Relaxed surfaces of N9B9Na4Se16Mg2Sn6 (P-6m2)

Miller indices refer to the conventional cell with roughly a = 7.6 Å, c = 18.1 Å. A slab's termination, or an adsorbate's site, needn't be the most stable one. Unless it was free, the lattice is the bulk crystal's, which may come from another functional.

A (11-21) slab (27 B, 6 Mg, 27 N, 12 Na, 48 Se and 18 Sn atoms), relaxed in r2SCAN+rVV10 with the first 54 atoms held:
138
Lattice="13.1203 0 0 6.5601 18.6361 0 0 0 25.5395" pbc="T T F"
Se 5.458 6.523 10.682
Se 12.018 6.517 10.713
N 7.294 17.866 11.118
B 10.226 17.866 11.118
N 11.666 17.866 11.118
B 14.579 17.866 11.118
N 16.036 17.866 11.118
B 18.94 17.866 11.118
Se 5.458 10.58 11.524
Na 2.187 1.544 11.599
Se 12.018 10.573 11.555
Sn 9.834 12.116 11.847
Se 10.934 3.045 11.91
Se 4.427 3.081 11.918
Sn 16.394 12.112 11.87
Se 14.187 13.64 12.128
Mg 6.56 4.64 12.241
Sn 13.133 4.598 12.233
Se 7.627 13.621 12.219
B 16.771 17.612 12.345
B 8.007 17.606 12.373
N 9.474 17.611 12.351
B 12.391 17.61 12.355
N 13.847 17.61 12.352
N 18.223 17.61 12.355
Se 8.765 6.135 12.552
Se 2.187 6.165 12.558
Na 6.56 8.163 12.973
Na 10.934 8.163 12.973
Se 8.765 10.192 13.394
Se 15.307 10.161 13.387
N 7.287 17.353 13.594
B 10.211 17.351 13.601
N 11.662 17.353 13.591
B 14.567 17.357 13.573
N 16.034 17.352 13.595
B 18.951 17.353 13.59
Se 7.627 2.706 13.727
Mg 6.56 11.687 13.704
Sn 13.133 11.729 13.713
Se 1.067 2.687 13.817
Se 17.547 13.245 14.028
Se 10.934 13.281 14.035
Sn 3.274 4.215 14.076
Sn 9.834 4.211 14.098
Na 15.307 14.782 14.347
Se 5.458 5.747 14.421
Se 12.018 5.753 14.391
B 8.019 17.097 14.827
N 9.476 17.097 14.827
B 12.38 17.097 14.827
N 13.854 17.097 14.827
B 16.786 17.097 14.827
N 18.226 17.097 14.827
N 2.95 0.24 7.447
Na 8.635 2.662 7.355
Se 11.908 11.562 7.445
N 18.258 18.566 7.372
N 7.345 0.585 7.564
Se 5.31 11.472 7.637
B 1.704 0.072 7.765
Se 14.572 14.336 7.802
B 17.023 18.576 7.763
B 6.088 0.425 7.887
Se 4.55 4.001 7.967
Se 7.851 14.066 7.989
Se 11.116 3.807 8.149
Se 8.554 6.559 8.345
Sn 9.933 12.661 8.396
Sn 16.429 12.851 8.353
Se 15.197 6.844 8.611
B 18.936 18.376 8.609
B 10.207 18.585 8.645
N 5.104 0.004 8.747
Mg 13.123 5.3 8.678
N 7.282 18.4 8.68
N 16.027 18.479 8.705
B 14.575 18.622 8.697
Sn 6.578 5.134 8.868
Na 4.204 8.936 9.167
Na 13.104 8.953 9.327
Mg 13.209 12.727 9.556
Se 8.694 10.785 9.708
Se 15.227 10.975 9.689
Sn 6.574 12.429 9.886
B 16.78 18.144 9.931
N 18.232 18.118 9.891
B 8.023 18.152 9.908
N 9.483 18.181 9.905
B 12.412 18.223 9.947
N 13.857 18.196 9.909
Se 14.264 3.41 9.955
Se 7.774 3.256 10.146
Sn 9.894 4.945 10.165
Sn 3.221 5.04 10.201
Se 11.027 14.074 10.29
Se 17.628 14.101 10.306
Na 8.581 15.46 10.328
Se 5.36 9.703 15.198
Se 11.957 9.719 15.257
Na 8.541 0.872 15.642
Se 4.519 2.211 15.623
Se 11.012 2.24 15.654
Sn 16.32 11.217 15.748
Sn 9.883 11.281 15.807
Se 7.777 12.998 15.884
Se 14.245 12.864 15.98
Sn 6.577 3.897 16.061
B 10.177 16.783 16.086
N 11.636 16.814 16.052
B 14.546 16.818 16.125
N 16.015 16.829 16.053
N 7.263 16.903 16.057
B 18.926 16.861 16.11
Se 8.698 5.547 16.229
Se 2.1 5.333 16.254
Mg 13.203 3.579 16.369
Na 12.997 7.288 16.714
Na 4.198 7.35 16.793
Sn 6.556 11.052 17.047
B 12.619 16.627 16.991
B 17.006 16.637 17.007
B 8.245 16.68 16.974
Mg 13.151 10.913 17.236
Se 15.166 9.361 17.281
N 9.484 16.454 17.313
N 13.868 16.596 17.344
N 18.252 16.602 17.342
Se 8.5 9.543 17.432
Sn 9.94 3.673 17.544
Sn 3.295 3.443 17.572
Se 11.112 12.212 17.933
Se 7.857 2.286 17.976
Se 4.509 12.146 17.961
Se 1.438 1.944 18.097
Na 9.348 14.224 18.163
Se 5.289 4.826 18.307
Se 11.926 4.756 18.494

A (11-20) slab (27 B, 6 Mg, 27 N, 12 Na, 48 Se and 18 Sn atoms), relaxed in r2SCAN+rVV10 with the first 46 atoms held:
138
Lattice="13.1203 0 0 0 18.2471 0 0 0 24.9302" pbc="T T F"
B 1.447 0 11.226
N 2.913 0 11.204
B 5.831 0 11.208
N 7.287 0 11.205
B 10.211 0 11.198
N 11.662 0 11.208
Se 7.627 3.933 11.793
Sn 3.274 5.482 11.828
Se 12.018 7.052 11.823
Se 12.018 11.195 11.823
Sn 3.274 12.765 11.828
Se 7.627 14.314 11.793
Se 1.067 3.933 11.885
Sn 9.834 5.482 11.85
Se 5.458 7.052 11.854
Se 5.458 11.195 11.854
Sn 9.834 12.765 11.85
Se 1.067 14.314 11.885
N 0.727 0 12.473
B 3.65 0 12.48
N 5.102 0 12.47
B 8.007 0 12.452
N 9.474 0 12.474
B 12.391 0 12.469
B 1.459 0 13.733
N 2.916 0 13.733
B 5.819 0 13.733
N 7.294 0 13.733
B 10.226 0 13.733
N 11.666 0 13.733
Na 8.747 2.363 13.733
Se 4.373 3.896 13.733
Se 10.987 3.933 13.733
Mg 0 5.525 13.733
Sn 6.573 5.482 13.733
Se 2.205 7.052 13.733
Se 8.747 7.083 13.733
Na 0 9.124 13.733
Na 4.373 9.124 13.733
Se 2.205 11.195 13.733
Se 8.747 11.164 13.733
Mg 0 12.722 13.733
Sn 6.573 12.765 13.733
Se 10.987 14.314 13.733
Se 4.373 14.351 13.733
Na 8.747 15.884 13.733
N 0.756 0 7.392
N 5.137 0 7.399
N 9.518 0 7.398
Se 7.927 4.181 7.485
Se 5.23 6.873 7.535
Se 5.23 11.374 7.535
Se 7.927 14.066 7.485
B 3.896 0 7.744
Se 1.24 4.256 7.685
Se 1.24 13.991 7.685
B 8.27 0 7.75
B 12.624 0 7.752
Se 11.866 6.883 7.826
Se 11.866 11.364 7.826
Sn 3.322 5.549 8.313
Sn 9.805 5.487 8.317
Sn 3.322 12.699 8.313
Sn 9.805 12.76 8.317
B 1.437 0 8.626
B 5.833 0 8.647
B 10.185 0 8.646
N 2.904 0 8.718
N 7.286 0 8.716
N 11.654 0 8.719
Na 4.823 9.124 9.43
Mg 6.607 5.465 9.49
Mg 6.607 12.782 9.49
Na 2.044 2.475 9.701
Na 10.932 9.124 9.716
Na 2.044 15.772 9.701
Sn 13.09 5.518 9.841
Sn 13.09 12.73 9.841
Se 4.479 3.875 9.927
Se 4.479 14.372 9.927
N 0.739 0 9.951
B 3.677 0 9.987
N 5.113 0 9.953
B 8.033 0 9.976
N 9.483 0 9.958
B 12.391 0 9.98
Se 11.022 3.817 9.952
Se 8.666 7.092 10.001
Se 2.122 7.167 9.978
Se 2.122 11.08 9.978
Se 8.666 11.155 10.001
Se 11.022 14.43 9.952
B 3.668 0 14.944
N 0.738 0 14.988
N 5.114 0 14.989
B 8.021 0 14.975
N 9.484 0 14.987
B 12.41 0 14.954
Se 1.147 3.775 15.528
Se 1.147 14.472 15.528
Se 11.884 7.153 15.605
Se 11.884 11.094 15.605
Se 7.663 3.849 15.735
Se 5.397 7.074 15.656
Se 5.397 11.173 15.656
Se 7.663 14.398 15.735
Sn 3.303 5.406 15.807
Sn 9.763 5.459 15.809
Sn 3.303 12.842 15.807
Sn 9.763 12.788 15.809
Na 7.553 9.124 16
N 2.912 0 16.222
N 7.284 0 16.229
N 11.667 0 16.229
B 1.457 0 16.262
B 5.824 0 16.292
B 10.203 0 16.309
Sn 13.094 5.46 17.101
Sn 13.094 12.787 17.101
B 3.925 0 17.155
B 8.267 0 17.192
B 12.651 0 17.176
Mg 6.516 5.492 17.357
Mg 6.516 12.755 17.357
N 9.515 0 17.546
N 0.791 0 17.554
N 5.153 0 17.556
Se 4.503 3.903 17.585
Na 10.592 9.124 17.591
Se 4.503 14.344 17.585
Se 8.637 6.941 17.673
Se 8.637 11.306 17.673
Se 11.139 4.088 17.814
Se 11.139 14.159 17.814
Se 1.977 6.713 17.862
Se 1.977 11.534 17.862
Na 2.02 2.597 18.024
Na 2.02 15.651 18.024

A (11-21) slab (27 B, 6 Mg, 27 N, 12 Na, 48 Se and 18 Sn atoms), relaxed in r2SCAN+rVV10 with the first 58 atoms held:
138
Lattice="13.1203 0 0 6.5601 18.6361 0 0 0 28.2816" pbc="T T F"
Se 5.458 6.523 11.918
Se 12.018 6.517 11.949
Na 8.747 15.552 11.874
N 7.294 17.866 12.355
B 10.226 17.866 12.355
N 11.666 17.866 12.355
B 14.579 17.866 12.355
N 16.036 17.866 12.355
B 18.94 17.866 12.355
Na 2.187 1.544 12.835
Se 5.458 10.58 12.76
Se 12.018 10.573 12.791
Se 10.934 3.045 13.146
Sn 9.834 12.116 13.084
Sn 16.394 12.112 13.106
Se 4.427 3.081 13.154
Se 14.187 13.64 13.364
Mg 6.56 4.64 13.477
Sn 13.133 4.598 13.469
Se 7.627 13.621 13.455
B 8.007 17.606 13.609
N 9.474 17.611 13.587
B 12.391 17.61 13.592
N 13.847 17.61 13.588
B 16.771 17.612 13.581
N 18.223 17.61 13.591
Se 8.765 6.135 13.788
Se 2.187 6.165 13.794
Na 6.56 8.163 14.209
Na 10.934 8.163 14.209
Se 8.765 10.192 14.63
Se 15.307 10.161 14.624
N 7.287 17.353 14.83
B 10.211 17.351 14.837
N 11.662 17.353 14.827
B 14.567 17.357 14.809
N 16.034 17.352 14.831
B 18.951 17.353 14.826
Mg 6.56 11.687 14.94
Sn 13.133 11.729 14.949
Se 7.627 2.706 14.963
Se 1.067 2.687 15.054
Sn 3.274 4.215 15.312
Sn 9.834 4.211 15.334
Se 17.547 13.245 15.264
Se 10.934 13.281 15.271
Se 12.018 5.753 15.627
Na 15.307 14.782 15.583
Se 5.458 5.747 15.657
B 8.019 17.097 16.063
N 9.476 17.097 16.063
B 12.38 17.097 16.063
N 13.854 17.097 16.063
B 16.786 17.097 16.063
N 18.226 17.097 16.063
Na 8.747 0.775 16.543
Se 5.458 9.804 16.499
Se 12.018 9.81 16.469
Se 7.586 5.271 7.339
Na 7.188 2.347 7.446
N 5.18 0.92 7.551
Se 11.988 7.112 7.73
B 3.95 0.823 7.871
Sn 9.883 5.948 8.3
N 11.69 0.283 8.695
N 2.927 0.434 8.739
B 5.947 0.416 8.745
Se 12.034 11.957 8.733
N 7.325 0.47 8.784
B 10.435 0.231 9.066
B 1.64 0.285 9.064
Se 4.505 3.963 9.285
Se 10.909 3.861 9.384
Se 7.78 14.195 9.368
Mg 13.04 5.536 9.685
Sn 9.937 12.851 9.681
B 7.977 0.015 9.924
Sn 6.633 5.281 9.875
Se 15.259 6.823 9.89
N 7.273 18.522 9.938
N 11.681 18.563 9.939
B 18.892 18.551 9.891
Na 13.082 9.052 10.008
B 10.288 18.574 9.998
N 16.021 18.594 9.982
Se 8.694 7.083 10.294
Se 8.632 10.934 10.882
Se 15.325 11.082 10.857
N 9.47 18.18 11.14
B 12.421 18.198 11.149
N 13.854 18.189 11.15
N 18.23 18.183 11.145
Se 14.158 3.442 11.157
Mg 13.161 12.376 11.176
B 8.016 18.173 11.16
B 16.765 18.202 11.177
Se 7.743 3.431 11.272
Sn 6.531 12.624 11.339
Sn 3.243 4.985 11.409
Se 17.542 13.998 11.397
Se 11.069 14.11 11.647
Sn 9.865 4.974 11.654
Na 3.304 8.643 11.763
Na 3.334 7.664 16.659
Sn 9.893 11.346 16.75
Se 11.045 2.276 16.832
Se 4.418 2.339 16.967
Sn 16.374 11.332 17.006
Sn 6.547 3.724 17.082
Se 7.778 12.941 17.139
Se 14.165 12.821 17.206
B 18.949 16.835 17.192
Mg 13.127 3.979 17.265
B 10.203 16.714 17.315
N 7.23 16.828 17.323
N 11.637 16.778 17.285
N 16.095 16.866 17.255
B 14.685 16.822 17.375
Se 8.662 5.492 17.456
Se 2.199 5.233 17.559
Se 8.664 9.317 18.192
B 8.244 16.51 18.189
B 12.658 16.587 18.213
Na 13.081 7.254 18.437
Se 15.328 9.455 18.54
N 9.475 16.295 18.513
Sn 6.627 11.112 18.574
N 13.894 16.563 18.556
Mg 13.147 10.749 18.711
Sn 9.906 3.615 18.753
Se 11.088 12.462 18.968
Se 7.709 2.345 19.104
Se 4.512 12.397 19.123
Se 12.022 4.467 19.705
Na 8.939 14.036 19.725
Sn 9.945 10.456 20.142
Se 12.021 9.239 20.685
Se 7.782 11.491 21.035

A (21-32) slab (45 B, 10 Mg, 45 N, 20 Na, 80 Se and 30 Sn atoms), relaxed in r2SCAN+rVV10 with the first 88 atoms held:
230
Lattice="19.757 0 0 5.8086 19.1814 0 0 0 26.413" pbc="T T F"
Se 7.245 14.952 11.019
Na 8.426 0.44 11.174
Se 11.06 1.868 11.321
Mg 13.202 3.481 11.32
Se 15.38 5.01 11.348
Se 13.976 11.479 11.302
Sn 16.146 13.068 11.341
Se 18.32 14.663 11.29
B 18.789 2.288 11.439
Se 7.965 6.575 11.441
Na 17.574 6.644 11.351
B 20.729 8.692 11.437
B 22.661 15.076 11.44
Se 10.898 16.144 11.436
N 18.305 0.941 11.708
N 20.24 7.328 11.706
N 22.178 13.727 11.702
Sn 5.063 2.963 11.823
Mg 8.007 12.533 11.825
B 19.266 4.614 12.241
Se 5.051 8.941 12.195
B 21.209 11.02 12.228
B 23.141 17.419 12.248
Se 7.989 18.558 12.244
N 18.788 3.281 12.504
Se 11.792 5.416 12.527
Sn 13.972 6.991 12.515
N 20.725 9.678 12.503
Se 14.668 15.003 12.506
N 22.661 16.072 12.503
Sn 16.868 16.567 12.53
Se 19.063 18.159 12.544
Se 5.793 0.495 12.608
Na 2.183 5.322 12.591
Se 16.124 8.615 12.574
Se 8.685 10.065 12.627
Na 11.331 11.526 12.769
B 17.82 0.585 13.035
Sn 5.785 6.461 13.012
B 21.7 13.379 13.015
Sn 8.698 16.067 12.998
B 19.757 6.995 13.05
N 19.274 5.632 13.296
N 21.209 12.028 13.304
N 23.145 18.418 13.3
Se 2.889 2.81 13.411
Se 5.829 12.463 13.353
Na 9.878 7.479 13.566
Sn 11.79 0.926 13.733
Se 13.964 2.521 13.682
Se 12.512 8.907 13.714
Mg 14.655 10.52 13.713
Se 16.833 12.049 13.741
Na 19.026 13.683 13.744
Se 15.428 18.518 13.694
B 18.305 2.933 13.833
Se 6.542 4.002 13.829
B 20.241 9.327 13.831
Se 9.417 13.614 13.834
B 22.181 15.731 13.83
N 17.822 1.584 14.095
N 19.757 7.98 14.101
N 21.692 14.367 14.099
Mg 3.65 0.39 14.218
Sn 6.515 10.002 14.216
B 18.785 5.276 14.64
Se 3.633 6.415 14.637
B 20.718 11.653 14.634
Se 6.503 15.98 14.588
B 22.661 18.059 14.621
Se 10.311 2.86 14.899
N 18.305 3.93 14.896
Sn 12.511 4.424 14.922
Se 14.706 6.017 14.937
N 20.24 10.32 14.896
Se 13.244 12.455 14.92
Sn 15.424 14.03 14.908
N 22.177 16.717 14.895
Se 7.245 7.534 15.001
Na 23.392 12.361 14.984
Se 17.576 15.654 14.966
Se 10.138 17.104 15.02
Na 12.783 18.565 15.161
B 17.344 1.237 15.408
Sn 4.341 3.925 15.391
B 19.273 7.624 15.427
Sn 7.237 13.5 15.405
B 21.209 14.034 15.443
Se 6.026 10.541 5.498
Se 8.239 10.185 6.252
Na 19.119 18.069 6.378
Se 4.689 8.908 6.524
Na 5.347 13.241 6.525
Se 18.507 13.752 6.969
Se 7.979 14.36 6.951
Se 6.127 4.171 7.169
Se 15.56 4.252 7.153
Se 11.945 1.088 7.441
Se 14.969 10.551 7.516
N 19.908 1.913 7.756
B 20.365 3.104 7.849
N 23.853 14.665 7.801
Sn 8.169 12.078 7.938
Sn 16.765 12.284 7.92
B 24.061 15.941 7.887
Se 11.593 14.992 7.993
Sn 13.717 2.739 8.074
B 3.489 9.318 8.093
N 2.797 8.123 8.157
B 24.471 18.503 8.291
Sn 6.042 2.093 8.532
N 24.087 17.152 8.538
Se 8.695 17.727 8.474
N 20.515 4.279 8.571
B 20.933 5.561 8.677
Se 16.903 7.558 8.747
Na 12.795 12.482 8.717
Se 12.249 18.795 8.656
Se 12.384 4.724 8.932
N 3.265 10.488 8.945
Mg 17.8 15.514 8.893
Se 19.828 17.148 8.85
B 19.326 1.607 9.03
Sn 14.833 5.99 9.013
B 3.955 11.741 9.047
Se 15.375 14.159 8.991
B 23.372 14.318 9.14
B 21.669 7.991 9.193
Sn 9.39 15.317 9.157
N 18.751 0.293 9.314
Se 5.961 11.869 9.334
N 20.934 6.673 9.4
Mg 6.575 5.264 9.517
N 23.061 12.949 9.506
Se 3.687 1.982 9.739
Na 13.438 16.192 9.822
B 19.835 3.929 9.932
Se 13.327 7.993 9.917
Se 9.771 12.087 9.853
B 23.542 16.768 9.902
Sn 15.511 9.52 10.034
B 22.028 10.287 10.007
Se 16.22 17.522 9.974
Sn 18.422 19.039 10.025
Se 14.733 1.564 10.093
N 19.313 2.624 10.115
Se 17.689 11.141 10.101
N 23.167 15.402 10.127
N 21.371 9.004 10.19
Na 6.531 17.497 10.18
Se 7.45 3.021 10.492
Sn 7.261 9.067 10.532
Sn 10.128 18.581 10.537
Na 9.953 4.474 10.604
B 20.287 6.343 10.68
B 22.301 12.685 10.716
B 24.046 19.146 10.66
Se 4.385 5.42 10.849
N 19.797 4.983 10.916
N 23.6 17.785 10.908
N 21.8 11.352 10.962
Se 1.308 0.309 15.597
N 18.784 6.274 15.659
Se 4.285 9.764 15.702
N 20.719 12.669 15.659
N 22.654 19.07 15.662
Se 11.02 6.394 16.088
Na 14.741 1.388 16.235
Se 5.133 1.511 16.217
B 17.799 3.566 16.188
B 19.688 9.955 16.182
Na 11.303 14.468 16.188
Se 13.931 15.901 16.171
B 21.722 16.335 16.208
Se 15.363 9.506 16.339
Se 7.986 11.083 16.262
Se 18.157 19.135 16.259
Sn 13.192 7.978 16.396
N 19.205 8.63 16.446
N 17.317 2.228 16.457
N 21.235 15.002 16.487
Mg 16.113 17.52 16.567
Sn 7.792 17.149 16.755
Mg 4.953 7.408 16.855
B 18.197 6.01 17.004
B 20.158 12.369 17.033
B 22.233 18.733 17.051
N 17.783 4.593 17.223
N 19.614 11.006 17.196
Sn 13.838 11.431 17.22
Se 16.258 12.88 17.217
N 21.762 17.358 17.248
Sn 10.815 1.991 17.284
Se 2.179 3.73 17.289
Se 11.707 9.984 17.31
Sn 2.832 1.242 17.397
Se 13.171 3.381 17.378
Se 8.847 0.351 17.507
Se 5.755 4.94 17.516
Na 8.41 6.175 17.468
Se 8.543 14.556 17.527
Sn 5.786 10.639 17.615
Se 4.766 12.974 17.647
B 18.516 8.273 17.747
B 16.869 1.813 17.838
Se 2.521 7.105 17.767
B 20.699 14.615 17.904
N 18.018 6.978 17.972
N 20.168 13.327 18.01
Se 5.544 17.065 18.05
N 16.342 0.523 18.057
Na 7.263 2.549 18.248
B 18.912 10.384 18.207
B 17.318 3.907 18.313
Mg 11.835 5.318 18.346
Sn 14.912 14.778 18.337
B 21.277 16.671 18.342
Mg 6.224 14.802 18.524
N 18.284 9.374 18.724
Se 13.645 7.014 18.779
Se 9.128 18.397 18.773
N 16.906 2.831 18.922
Se 9.82 3.82 18.918
Se 6.211 8.63 18.944
N 20.812 15.628 18.938
Se 13.03 13.189 19.037
Se 16.415 16.522 19.103
Sn 3.535 5.222 19.165
Na 16.373 8.015 19.176
Na 15.997 1.16 20.187

A (21-31) slab (45 B, 10 Mg, 45 N, 20 Na, 80 Se and 30 Sn atoms), relaxed in r2SCAN+rVV10 with the first 85 atoms held:
230
Lattice="19.757 0 0 -7.2608 18.6801 0 0 0 26.7623" pbc="T T F"
N 18.788 0.138 11.165
Se 2.889 1.16 11.186
N 16.37 6.358 11.163
N 13.948 12.59 11.158
Se 1.437 13.594 11.159
Se 13.964 1.532 11.325
Se 10.316 10.94 11.265
Sn 9.607 8.351 11.525
Mg 5.942 17.668 11.51
B 17.344 3.647 11.712
Se 8.887 5.765 11.697
B 14.92 9.887 11.699
Se 5.263 15.082 11.717
B 12.496 16.116 11.719
Na -0.722 5.863 11.753
Sn 1.437 8.992 11.766
Na 4.07 12.333 11.844
Sn -2.198 18.349 11.751
N 17.822 2.316 11.981
N 15.401 8.546 11.981
N 12.98 14.773 11.981
Se -2.176 13.764 12.324
Se 1.472 4.356 12.384
Se 3.637 7.557 12.389
Se -0.028 16.897 12.398
B 16.362 5.863 12.543
B 13.948 12.085 12.507
Se 8.898 14.21 12.548
B 11.528 18.303 12.527
Se 12.476 4.887 12.583
Sn 11.79 2.283 12.732
Sn 8.164 11.607 12.747
N 16.853 4.504 12.796
N 14.431 10.732 12.803
N 12.012 16.956 12.8
Se 7.407 9.022 12.938
Mg 3.65 2.955 12.998
Sn -0.024 12.287 13.002
Se 3.799 18.384 12.956
B 17.82 1.808 13.346
B 15.401 8.034 13.345
B 12.976 14.271 13.344
Na 6.974 4.247 13.482
N 18.305 0.461 13.615
Se 5.793 1.465 13.616
N 15.883 6.688 13.621
Se -0.015 7.711 13.642
Na 11.766 10.717 13.574
Se 2.157 10.828 13.596
N 13.466 12.909 13.62
Se -3.662 17.007 13.597
Se 7.411 17.49 13.722
Se 11.059 8.082 13.782
Mg 10.298 5.539 13.967
Sn 6.703 14.902 13.982
Se 9.619 2.952 14.174
B 16.853 3.987 14.176
Sn 2.159 6.219 14.208
B 14.44 10.198 14.169
Se 5.983 12.315 14.154
Na -3.626 12.414 14.21
Sn -1.467 15.543 14.223
B 12.016 16.437 14.156
Na 8.426 0.203 14.301
N 17.337 2.643 14.438
N 14.918 8.866 14.438
N 12.496 15.096 14.438
Se 2.181 1.634 14.781
Se -1.432 10.906 14.841
Se 0.733 14.108 14.845
Se 4.329 4.767 14.855
Se 13.254 2.08 15.005
B 15.885 6.173 14.984
Se 9.572 11.437 15.04
B 13.457 12.413 15
B 11.044 18.635 14.964
Sn 8.885 8.834 15.189
Sn 5.259 18.157 15.203
N 16.369 4.826 15.257
N 13.948 11.055 15.252
N 11.527 17.282 15.26
Se 8.155 6.254 15.413
Se 4.502 15.573 15.395
Sn 4.333 0.157 15.459
Mg 0.746 9.505 15.455
Se 0.95 9.507 6.308
Na 8.319 13.924 6.423
Se 1.63 11.67 6.846
Se 10.497 10.16 6.946
Se 14.204 0.88 7.133
Se 4.564 0.958 7.075
Se 5.17 4.78 7.461
Se 9.886 5.482 7.738
Se 6.017 14.864 7.731
N 17.881 3.851 7.883
N 13.293 16.42 7.938
B 17.506 5.071 7.95
Sn 10.188 7.967 8.023
B 12.546 17.477 8.005
Mg 2.27 8.391 8.123
Sn 6.491 17.284 8.2
Se 0.617 16.373 8.335
Se -1.541 13.271 8.375
Sn -1.183 18.062 8.44
B 18.724 1.128 8.52
Se 4.395 6.751 8.54
N -2.954 10.602 8.53
Se 13.323 4.388 8.645
B -3.039 11.967 8.607
N 17.013 6.127 8.704
Na -4.747 18.452 8.663
N 11.951 18.49 8.715
Se 1.946 3.703 8.782
B 16.687 7.435 8.838
Se 9.682 13.71 8.784
Mg 9.079 11.19 8.994
Sn 12.715 1.876 9.089
N -4.363 12.614 9.074
B -5.031 13.767 9.08
B 17.841 3.325 9.21
Se 4.318 18.084 9.233
Sn 4.315 2.671 9.255
Na 7.284 5.582 9.251
Se 8.053 8.589 9.324
Sn 0.637 11.893 9.257
B 13.199 15.889 9.276
B -3.706 9.902 9.429
N 18.252 1.973 9.531
N 16.173 8.383 9.607
N 13.807 14.594 9.625
Se 0.675 7.172 9.783
Se -2.911 16.608 9.793
Se 2.903 10.188 9.89
Se 11.864 7.742 10.043
Se 6.633 1.255 10.102
B 16.886 5.519 10.116
Se 8.201 17.043 10.073
B 11.993 17.955 10.139
Se 10.4 2.577 10.242
Sn 11.166 5.115 10.168
B 14.777 11.859 10.217
Sn 7.549 14.398 10.166
N 17.341 4.181 10.341
Se 6.767 11.833 10.335
N 15.14 10.497 10.422
Mg -0.78 15.087 10.352
N 12.548 16.639 10.357
Sn 2.774 5.589 10.456
Na 5.488 9.029 10.592
B 18.285 1.469 10.91
B 15.946 7.757 10.943
Na 2.501 16.479 10.862
Se -0.715 10.446 11.002
B 13.542 13.968 10.959
Na 14.632 4.171 11.102
Se 5.06 4.351 11.178
B 17.358 2.14 15.817
B 14.894 8.332 15.802
B 12.501 14.577 15.815
Se 0.698 4.872 16.04
Se 2.966 8.128 15.971
Se -0.696 17.418 16.032
N 17.833 0.777 16.05
N 15.419 7.011 16.052
Na 4.114 11.247 16.104
N 12.979 13.227 16.054
Se -2.938 14.234 16.109
Na 8.943 17.303 16.124
Se 8.072 14.648 16.347
Se 11.806 5.322 16.368
Se 10.286 0.168 16.597
B 16.436 4.298 16.598
B 13.915 10.487 16.596
B 11.567 16.724 16.603
Sn 11.05 2.762 16.655
Sn 2.93 3.388 16.774
Se 6.77 9.485 16.751
Na 0.737 0.308 16.937
N 16.938 2.983 16.896
N 14.353 9.139 16.859
Sn -0.805 12.761 16.888
N 12.036 15.406 16.89
Na 5.565 6.674 17.002
Mg 7.588 12.134 16.979
Se 5.167 2.035 17.295
Se 10.574 8.541 17.293
Na 1.812 16.239 17.275
Se 1.463 11.373 17.358
B 17.841 0.339 17.491
B 15.411 6.544 17.45
B 12.945 12.743 17.468
Se -4.123 17.498 17.524
Se 6.672 17.893 17.537
Sn 9.544 5.938 17.572
N 15.972 5.195 17.67
Sn 1.635 6.674 17.659
N 13.417 11.344 17.659
Sn 5.748 15.34 17.682
Mg -2.013 15.985 17.734
N 11.075 17.617 17.663
Se 8.826 3.502 17.904
Se -0.479 8.038 17.869
B 14.335 8.561 18.249
Se 5.354 12.865 18.215
B 12.037 14.844 18.347
B 17.055 2.456 18.357
Se -2.197 11.152 18.423
N 17.474 1.135 18.531
N 14.824 7.249 18.512
N 12.522 13.544 18.491
Se 1.565 2.288 18.692
Se 3.503 5.41 18.728
Sn 8.534 9.3 18.688
Se -0.134 14.563 18.699
Mg 4.521 18.619 18.727
B 16.321 4.463 18.791
Na 13.469 5.147 18.764
B 13.55 10.549 18.768
B 11.207 16.832 18.809
Se 12.372 2.423 18.869
Na 2.668 13.513 19.186
Sn 3.712 0.838 19.301
Se 8.891 11.622 19.307
N 16.727 3.417 19.416
N 13.89 9.438 19.358
Sn 0.068 10.223 19.39
N 11.541 15.734 19.382
Se 3.952 16.188 19.388
Se 8.157 6.931 19.589
Na 15.381 8.204 20.552
